Relaxed structures: R-3c AlF3(0001) on P21 Te2O5(001)

4 cells of AlF3(0001) on 3 of Te2O5(001), with [11-20] along [010]; the film is strained by −2.4% and −3.0% in the plane and +1.3% along its normal. The learned potential PET-MAD placed the film on the substrate, for up to three pairs of terminations. DFT then relaxed up to 6 Å on each side of the interface, with the rest of the substrate held and the rest of the film rigid, and the same atoms of each slab alone.

The interface (36 Al, 108 F, 90 O and 36 Te atoms), relaxed in r2SCAN+rVV10:
270
Lattice="4.6808 0 0 0 16.1119 0 0 0 56" pbc="T T F"
O 1.762 0.84 6.561
O 1.762 6.211 6.561
O 1.762 11.581 6.561
Te 0.272 1.297 7.447
Te 0.272 6.667 7.447
Te 0.272 12.038 7.447
O 0.951 2.681 8.674
O 0.951 8.052 8.674
O 0.951 13.422 8.674
O 0.422 5.297 8.829
O 0.422 10.668 8.829
O 0.422 16.038 8.829
O 2.999 1.237 9.646
O 2.999 6.608 9.646
O 2.999 11.978 9.646
O 3.069 3.908 9.683
O 3.069 9.278 9.683
O 3.069 14.649 9.683
Te 1.829 2.623 10.358
Te 1.829 7.994 10.358
Te 1.829 13.364 10.358
Te 4.152 5.284 10.507
Te 4.152 10.654 10.507
Te 4.152 16.025 10.507
O 0.676 1.296 11.203
O 0.733 3.983 11.178
O 0.676 6.667 11.203
O 0.733 9.354 11.178
O 0.676 12.037 11.203
O 0.733 14.724 11.178
O 2.795 2.541 12.018
O 2.795 7.911 12.018
O 2.795 13.282 12.018
O 3.325 5.239 12.2
O 3.325 10.61 12.2
O 3.325 15.981 12.2
Te 2.35 1.25 13.379
Te 2.35 6.62 13.379
Te 2.35 11.991 13.379
O 3.993 1.565 14.216
O 3.993 6.936 14.216
O 3.993 12.306 14.216
O 1.652 2.971 14.313
O 1.652 8.341 14.313
O 1.652 13.712 14.313
Te 0.009 3.286 15.149
Te 0.009 8.656 15.149
Te 0.009 14.027 15.149
O 0.985 4.667 16.329
O 0.985 10.037 16.329
O 0.985 15.408 16.329
O 0.438 2.013 16.512
O 0.438 7.383 16.512
O 0.438 12.754 16.512
O 3.064 3.296 17.312
O 3.064 8.667 17.312
O 3.064 14.037 17.312
O 3.051 0.617 17.35
O 3.051 5.987 17.35
O 3.051 11.358 17.35
Te 1.836 4.66 17.981
Te 1.836 10.031 17.981
Te 1.836 15.402 17.981
Te 4.176 1.944 18.174
Te 4.176 7.314 18.174
Te 4.176 12.685 18.174
O 0.71 0.617 18.805
O 0.724 3.308 18.843
O 0.71 5.987 18.805
O 0.724 8.679 18.843
O 0.71 11.358 18.805
O 0.724 14.049 18.843
O 2.779 4.591 19.644
O 2.779 9.962 19.644
O 2.779 15.333 19.644
O 3.325 1.937 19.827
O 3.325 7.308 19.827
O 3.325 12.679 19.827
Te 2.35 3.318 21.006
Te 2.35 8.689 21.006
Te 2.35 14.06 21.006
O 3.993 3.634 21.843
O 3.993 9.004 21.843
O 3.993 14.375 21.843
O 1.652 5.039 21.94
O 1.652 10.41 21.94
O 1.652 15.78 21.94
Te 0.009 5.354 22.776
Te 0.009 10.725 22.776
Te 0.009 16.096 22.776
O 0.972 1.317 23.982
O 0.939 6.702 24.022
O 0.968 12.088 24.004
O 0.423 4.035 24.096
O 0.374 9.416 24.14
O 0.438 14.787 24.127
O 3.097 2.53 24.908
O 2.928 5.229 24.964
O 3.06 7.901 25.047
O 2.947 10.625 24.957
O 3.089 13.332 25.046
O 3.013 15.998 24.952
Te 1.832 1.282 25.643
Te 4.133 3.913 25.728
Te 1.769 6.643 25.705
Te 1.813 12.043 25.677
Te 4.107 9.321 25.813
Te 4.195 14.712 25.798
O 0.772 2.692 26.398
O 0.527 5.345 26.449
O 0.693 8.058 26.486
O 0.576 10.739 26.477
O 0.747 13.434 26.477
O 0.678 16.099 26.5
O 2.803 1.27 27.292
O 3.304 3.779 27.376
O 2.726 11.944 27.355
O 2.559 6.436 27.454
O 3.163 9.252 27.45
O 3.36 14.739 27.495
Te 2.116 4.837 28.527
Te 2.14 10.521 28.607
Te 2.74 -0.001 28.739
O 4.194 0.81 29.518
O 3.562 5.021 29.669
F 1.582 2.091 29.784
O 3.545 10.548 29.773
F 1.809 12.728 29.887
F 3.659 14.39 29.962
F 1.438 6.144 30.079
F 0.919 9.077 30.123
F 3.443 7.682 30.408
Al 0.453 1.459 30.938
Al 4.106 9.279 31.013
Al 2.986 6.012 31.068
Al 2.856 13.371 31.103
F 4.177 2.614 31.815
F 1.935 14.626 31.947
F 0.032 0.051 31.973
F 2.373 4.305 32.003
F 1.848 1.701 32.115
F 4.431 5.833 32.099
F 2.547 9.523 32.06
F 4.528 10.72 32.135
F 2.386 12.084 32.175
F 4.314 13.627 32.153
F 2.111 6.799 32.359
F 0.073 8.297 32.361
Al 2.838 2.917 33.048
Al 0.557 14.846 33.133
Al 3.041 10.791 33.217
Al 0.602 6.905 33.278
F 3.428 1.493 34.116
F 3.838 3.951 34.139
F 1.463 3.045 34.185
F 1.54 11.015 34.231
F 3.861 12.015 34.242
F 1.163 13.534 34.19
F 3.814 15.105 34.178
F 1.487 16.003 34.156
F 1.143 5.511 34.261
F 3.82 6.999 34.3
F 1.476 8.04 34.343
F 3.574 9.527 34.332
Al 2.928 0.148 35.249
Al 0.577 4.159 35.274
Al 2.945 8.181 35.317
Al 0.623 12.184 35.277
F 4.382 0.318 36.337
F 2.038 1.27 36.334
F 0.041 2.81 36.337
F 2.042 4.346 36.337
F 4.378 5.298 36.334
F 2.381 6.838 36.337
F 4.382 8.374 36.337
F 2.038 9.326 36.334
F 0.041 10.866 36.337
F 2.042 12.402 36.337
F 4.378 13.354 36.334
F 2.381 14.894 36.337
Al 0.596 1.466 37.389
Al 2.936 5.494 37.389
Al 0.596 9.522 37.389
Al 2.936 13.55 37.389
F 1.151 0.121 38.44
F 3.834 1.661 38.443
F 1.489 2.614 38.443
F 3.491 4.149 38.44
F 1.494 5.689 38.443
F 3.829 6.642 38.443
F 1.151 8.177 38.44
F 3.834 9.717 38.443
F 1.489 10.67 38.443
F 3.491 12.205 38.44
F 1.494 13.745 38.443
F 3.829 14.698 38.443
Al 2.936 2.808 39.495
Al 0.596 6.836 39.495
Al 2.936 10.864 39.495
Al 0.596 14.892 39.495
F 2.381 1.468 40.549
F 4.382 3.004 40.549
F 2.038 3.955 40.546
F 0.041 5.496 40.549
F 2.042 7.032 40.549
F 4.378 7.983 40.546
F 2.381 9.524 40.549
F 4.382 11.059 40.549
F 2.038 12.011 40.546
F 0.041 13.552 40.549
F 2.042 15.088 40.549
F 4.378 16.039 40.546
Al 2.936 0.123 41.601
Al 0.596 4.151 41.601
Al 2.936 8.179 41.601
Al 0.596 12.207 41.601
F 1.494 0.318 42.655
F 3.829 1.271 42.655
F 1.151 2.806 42.652
F 3.834 4.346 42.655
F 1.489 5.299 42.655
F 3.491 6.834 42.652
F 1.494 8.374 42.655
F 3.829 9.327 42.655
F 1.151 10.862 42.652
F 3.834 12.402 42.655
F 1.489 13.355 42.655
F 3.491 14.89 42.652
Al 0.589 1.47 43.698
Al 2.943 5.485 43.717
Al 0.589 9.526 43.698
Al 2.943 13.54 43.717
F 0.023 0.13 44.746
F 0.023 8.186 44.746
F 2.024 1.657 44.758
F 4.399 2.631 44.777
F 2.397 4.132 44.81
F 4.402 5.691 44.761
F 2.062 6.663 44.753
F 2.024 9.713 44.758
F 4.399 10.687 44.777
F 2.397 12.188 44.81
F 4.402 13.747 44.761
F 2.062 14.719 44.753
Al 2.947 2.729 45.84
Al 0.621 6.887 45.803
Al 2.947 10.785 45.84
Al 0.621 14.943 45.803
F 3.463 1.381 46.819
F 1.207 5.479 46.792
F 3.463 9.437 46.819
F 1.207 13.535 46.792
F 3.796 3.927 46.929
F 3.9 6.947 46.89
F 1.488 8.032 46.87
F 3.796 11.983 46.929
F 3.9 15.002 46.89
F 1.488 16.088 46.87
F 1.536 2.96 47.022
F 1.536 11.016 47.022
Al 0.604 4.212 47.779
Al 0.604 12.268 47.779
Al 2.924 7.942 48.013
Al 2.924 15.998 48.013
F 2.247 6.645 48.827
F 2.247 14.701 48.827
F 3.752 0.744 49.162
F 3.752 8.8 49.162
F 0.343 4.314 49.369
F 0.343 12.37 49.369

The strained slab of R-3c AlF3(0001) alone (36 Al and 108 F atoms), relaxed in r2SCAN+rVV10:
144
Lattice="4.6808 0 0 0 16.1119 0 0 0 33.6" pbc="T T F"
F 0.453 1.502 6.923
F 2.51 5.056 7.009
F 4.534 9.553 6.99
F 2.786 12.472 7.128
F 3.356 15.031 7.518
F 3.161 7.495 7.767
Al 3.733 9.152 8.349
Al 2.897 13.617 8.307
Al 2.832 5.828 8.407
Al 0.433 1.395 8.524
F 2.214 9.565 9.202
F 1.952 1.707 9.307
F 4.226 2.644 9.338
F 2.311 4.249 9.405
F 4.311 5.737 9.351
F 4.214 10.634 9.369
F 1.832 14.659 9.382
F 4.576 0.093 9.482
F 2.207 12.25 9.494
F 4.266 13.631 9.471
F 1.854 6.673 9.566
F 4.597 8.221 9.58
Al 2.783 2.886 10.445
Al 2.783 10.889 10.425
Al 0.464 14.784 10.495
Al 0.42 6.854 10.579
F 3.305 1.474 11.482
F 1.322 2.999 11.487
F 3.691 3.957 11.537
F 3.31 9.496 11.523
F 1.338 10.989 11.515
F 3.693 15.062 11.535
F 1.358 16.004 11.513
F 0.979 5.475 11.568
F 3.631 6.966 11.569
F 1.301 7.981 11.628
F 3.687 11.971 11.557
F 1.037 13.513 11.585
Al 2.791 0.096 12.581
Al 0.449 4.125 12.61
Al 2.785 8.178 12.607
Al 0.455 12.154 12.587
F 1.891 1.24 13.649
F 4.232 5.268 13.649
F 1.891 9.296 13.649
F 4.232 13.324 13.649
F 4.235 0.289 13.652
F 4.575 2.781 13.652
F 1.895 4.317 13.652
F 2.234 6.809 13.652
F 4.235 8.345 13.652
F 4.575 10.837 13.652
F 1.895 12.373 13.652
F 2.234 14.865 13.652
Al 0.449 1.437 14.704
Al 2.79 5.465 14.704
Al 0.449 9.492 14.704
Al 2.79 13.521 14.704
F 1.004 0.091 15.755
F 3.688 1.632 15.758
F 1.342 2.585 15.758
F 3.345 4.119 15.755
F 1.347 5.66 15.758
F 3.683 6.613 15.758
F 1.004 8.147 15.755
F 3.688 9.688 15.758
F 1.342 10.64 15.758
F 3.345 12.175 15.755
F 1.347 13.716 15.758
F 3.683 14.668 15.758
Al 2.789 2.779 16.81
Al 0.449 6.807 16.81
Al 2.789 10.835 16.81
Al 0.449 14.863 16.81
F 2.234 1.438 17.864
F 4.235 2.974 17.864
F 1.891 3.926 17.861
F 4.575 5.466 17.864
F 1.895 7.002 17.864
F 4.232 7.954 17.861
F 2.234 9.494 17.864
F 4.235 11.03 17.864
F 1.891 11.982 17.861
F 4.575 13.522 17.864
F 1.895 15.058 17.864
F 4.232 16.01 17.861
Al 2.79 0.094 18.916
Al 0.449 4.122 18.916
Al 2.79 8.15 18.916
Al 0.449 12.178 18.916
F 1.347 0.289 19.97
F 3.683 1.242 19.971
F 1.004 2.777 19.968
F 3.688 4.317 19.97
F 1.342 5.27 19.971
F 3.345 6.805 19.968
F 1.347 8.345 19.97
F 3.683 9.298 19.971
F 1.004 10.833 19.968
F 3.688 12.373 19.97
F 1.342 13.326 19.971
F 3.345 14.861 19.968
Al 0.442 1.44 21.013
Al 2.796 5.455 21.033
Al 0.442 9.496 21.013
Al 2.796 13.511 21.033
F 4.557 0.101 22.061
F 1.877 1.628 22.073
F 4.252 2.602 22.092
F 2.251 4.103 22.125
F 4.255 5.662 22.077
F 1.916 6.634 22.068
F 4.557 8.157 22.061
F 1.877 9.684 22.073
F 4.252 10.658 22.092
F 2.251 12.159 22.125
F 4.255 13.718 22.077
F 1.916 14.69 22.068
Al 0.475 6.858 23.118
Al 0.475 14.914 23.118
Al 2.8 2.7 23.155
Al 2.8 10.756 23.155
F 3.317 1.351 24.134
F 1.06 5.45 24.107
F 3.317 9.407 24.134
F 1.06 13.506 24.107
F 3.65 3.898 24.244
F 3.753 6.917 24.205
F 1.342 8.003 24.186
F 3.65 11.954 24.244
F 3.753 14.973 24.205
F 1.342 16.059 24.186
F 1.389 2.93 24.338
F 1.389 10.986 24.338
Al 0.457 4.183 25.094
Al 0.457 12.239 25.094
Al 2.777 7.913 25.328
Al 2.777 15.969 25.328
F 2.1 6.616 26.142
F 2.1 14.672 26.142
F 3.605 0.715 26.477
F 3.605 8.77 26.477
F 0.196 4.285 26.684
F 0.196 12.34 26.684

The interface (36 Al, 108 F, 90 O and 36 Te atoms), relaxed in r2SCAN+rVV10:
270
Lattice="4.6808 0 0 0 16.1119 0 0 0 57.6" pbc="T T F"
O 1.762 0.84 6.618
O 1.762 6.211 6.618
O 1.762 11.581 6.618
Te 0.272 1.297 7.503
Te 0.272 6.667 7.503
Te 0.272 12.038 7.503
O 0.951 2.681 8.73
O 0.951 8.052 8.73
O 0.951 13.422 8.73
O 0.422 5.297 8.885
O 0.422 10.668 8.885
O 0.422 16.038 8.885
O 2.999 1.237 9.702
O 3.069 3.908 9.739
O 2.999 6.608 9.702
O 3.069 9.278 9.739
O 2.999 11.978 9.702
O 3.069 14.649 9.739
Te 1.829 2.623 10.415
Te 1.829 7.994 10.415
Te 1.829 13.364 10.415
Te 4.152 5.284 10.563
Te 4.152 10.654 10.563
Te 4.152 16.025 10.563
O 0.733 3.983 11.234
O 0.733 9.354 11.234
O 0.733 14.724 11.234
O 0.676 1.296 11.259
O 0.676 6.667 11.259
O 0.676 12.037 11.259
O 2.795 2.541 12.075
O 2.795 7.911 12.075
O 2.795 13.282 12.075
O 3.325 5.239 12.256
O 3.325 10.61 12.256
O 3.325 15.981 12.256
Te 2.35 1.25 13.435
Te 2.35 6.62 13.435
Te 2.35 11.991 13.435
O 3.993 1.565 14.272
O 3.993 6.936 14.272
O 3.993 12.306 14.272
O 1.652 2.971 14.369
O 1.652 8.341 14.369
O 1.652 13.712 14.369
Te 0.009 3.286 15.205
Te 0.009 8.656 15.205
Te 0.009 14.027 15.205
O 0.985 4.667 16.385
O 0.985 10.037 16.385
O 0.985 15.408 16.385
O 0.438 2.013 16.568
O 0.438 7.383 16.568
O 0.438 12.754 16.568
O 3.051 0.617 17.407
O 3.064 3.296 17.369
O 3.051 5.987 17.407
O 3.064 8.667 17.369
O 3.051 11.358 17.407
O 3.064 14.037 17.369
Te 1.836 4.66 18.038
Te 1.836 10.031 18.038
Te 1.836 15.402 18.038
Te 4.176 1.944 18.23
Te 4.176 7.314 18.23
Te 4.176 12.685 18.23
O 0.71 0.617 18.861
O 0.724 3.308 18.899
O 0.71 5.987 18.861
O 0.724 8.679 18.899
O 0.71 11.358 18.861
O 0.724 14.049 18.899
O 2.779 4.591 19.7
O 2.779 9.962 19.7
O 2.779 15.333 19.7
O 3.325 1.937 19.883
O 3.325 7.308 19.883
O 3.325 12.679 19.883
Te 2.35 3.318 21.063
Te 2.35 8.689 21.063
Te 2.35 14.06 21.063
O 3.993 3.634 21.899
O 3.993 9.004 21.899
O 3.993 14.375 21.899
O 1.652 5.039 21.996
O 1.652 10.41 21.996
O 1.652 15.78 21.996
Te 0.009 5.354 22.832
Te 0.009 10.725 22.832
Te 0.009 16.096 22.832
O 0.97 1.349 24.029
O 0.959 12.1 24.043
O 0.945 6.707 24.08
O 0.387 4.057 24.202
O 0.43 9.431 24.183
O 0.44 14.799 24.181
O 3.032 5.37 25.049
O 2.97 8.056 25.028
O 3.053 10.736 24.978
O 3.03 13.427 25.03
O 3.061 16.109 25.022
O 2.995 2.701 25.079
Te 1.798 1.352 25.701
Te 1.825 12.082 25.694
Te 1.788 6.696 25.762
Te 4.136 9.349 25.823
Te 4.178 14.739 25.841
Te 4.151 4.022 25.896
O 0.638 2.642 26.517
O 0.611 8.041 26.539
O 0.702 13.412 26.512
O 0.715 16.072 26.545
O 0.693 5.337 26.576
O 0.679 10.719 26.558
O 2.838 12.046 27.332
O 2.72 1.293 27.374
O 2.735 6.745 27.412
O 3.061 9.312 27.395
O 3.317 14.706 27.516
O 3.3 4.02 27.586
Te 2.45 10.64 28.634
Te 2.493 16.043 28.697
Te 2.974 5.501 28.918
O 4.622 6.077 29.282
O 4.106 0.482 29.377
O 4.077 10.502 29.486
F 1.291 8.835 29.562
F 1.539 1.668 29.72
Al 0.082 9.384 30.722
Al 0.128 1.291 30.764
F 3.498 4.178 31.505
F 2.779 6.694 31.521
F 3.568 12.281 31.549
F 2.994 14.88 31.501
F 3.222 9.164 31.583
F 0.936 0.084 31.695
F 0.683 2.701 31.679
F 0.803 10.716 31.654
F 3.323 1.252 31.756
F 0.759 8.183 31.823
Al 2.343 7.882 32.647
Al 2.452 15.976 32.677
Al 4.572 3.874 32.765
Al 4.639 11.904 32.766
F 1.431 3.756 33.716
F 4.155 5.293 33.717
F 1.814 9.282 33.75
F 1.484 11.803 33.709
F 4.218 13.342 33.724
F 1.513 14.839 33.747
F 1.801 1.223 33.752
F 3.774 2.746 33.821
F 1.459 6.771 33.776
F 3.775 7.763 33.761
F 3.804 10.758 33.785
F 3.857 15.848 33.786
Al 2.298 2.568 34.819
Al 0.007 6.631 34.803
Al 2.326 10.609 34.817
Al 0.056 14.679 34.804
F 3.214 1.437 35.89
F 0.865 2.409 35.864
F 2.868 3.923 35.855
F 0.89 5.473 35.873
F 3.246 6.41 35.868
F 0.561 7.967 35.868
F 3.218 9.48 35.891
F 0.877 10.463 35.86
F 2.883 11.968 35.859
F 0.909 13.524 35.876
F 3.274 14.453 35.861
F 0.586 16.015 35.883
Al 0.001 1.245 36.921
Al 2.341 5.273 36.921
Al 0.001 9.3 36.921
Al 2.341 13.329 36.921
F 3.784 0.098 37.972
F 1.447 1.049 37.975
F 4.127 2.585 37.975
F 1.443 4.126 37.972
F 3.787 5.077 37.975
F 1.786 6.613 37.975
F 3.784 8.154 37.972
F 1.447 9.105 37.975
F 4.127 10.641 37.975
F 1.443 12.182 37.972
F 3.787 13.133 37.975
F 1.786 14.669 37.975
Al 0.001 3.929 39.027
Al 2.342 7.957 39.027
Al 0.001 11.986 39.027
Al 2.342 16.013 39.027
F 2.897 1.247 40.078
F 0.894 2.781 40.081
F 3.24 3.734 40.081
F 0.556 5.275 40.078
F 3.235 6.809 40.081
F 0.899 7.762 40.081
F 2.897 9.303 40.078
F 0.894 10.838 40.081
F 3.24 11.79 40.081
F 0.556 13.331 40.078
F 3.235 14.865 40.081
F 0.899 15.818 40.081
Al 2.341 2.587 41.133
Al 0.001 6.615 41.133
Al 2.341 10.643 41.133
Al 0.001 14.671 41.133
F 1.443 1.44 42.185
F 3.787 2.392 42.188
F 1.786 3.928 42.188
F 3.784 5.468 42.185
F 1.447 6.42 42.188
F 4.127 7.956 42.188
F 1.443 9.496 42.185
F 3.787 10.448 42.188
F 1.786 11.984 42.188
F 3.784 13.524 42.185
F 1.447 14.476 42.188
F 4.127 16.012 42.188
Al 0.001 1.244 43.24
Al 2.342 5.272 43.24
Al 0.001 9.3 43.24
Al 2.342 13.328 43.24
F 0.872 0.084 44.316
F 3.215 1.064 44.277
F 0.571 2.586 44.284
F 3.243 4.138 44.317
F 0.902 5.081 44.303
F 2.877 6.63 44.312
F 0.872 8.139 44.316
F 3.215 9.12 44.277
F 0.571 10.642 44.284
F 3.243 12.194 44.317
F 0.902 13.137 44.303
F 2.877 14.686 44.312
Al 0.022 3.913 45.359
Al 2.321 7.989 45.355
Al 0.022 11.969 45.359
Al 2.321 16.045 45.355
F 1.787 1.273 46.423
F 3.819 2.723 46.358
F 1.461 3.755 46.43
F 4.19 5.269 46.419
F 3.803 7.832 46.364
F 1.787 9.329 46.423
F 3.819 10.778 46.358
F 1.461 11.811 46.43
F 4.19 13.325 46.419
F 3.803 15.888 46.364
F 1.473 6.792 46.461
F 1.473 14.848 46.461
Al 4.627 6.675 47.394
Al 4.627 14.731 47.394
Al 2.404 2.652 47.493
Al 2.404 10.708 47.493
F 3.193 1.258 48.509
F 0.779 7.867 48.526
F 3.193 9.314 48.509
F 0.779 15.922 48.526
F 0.928 2.387 48.564
F 3.054 3.763 48.562
F 3.541 6.41 48.626
F 0.928 10.443 48.564
F 3.054 11.819 48.562
F 3.541 14.466 48.626
Al 0.016 1.155 49.319
Al 0.016 9.211 49.319
F 0.016 1.122 50.944
F 0.016 9.178 50.944
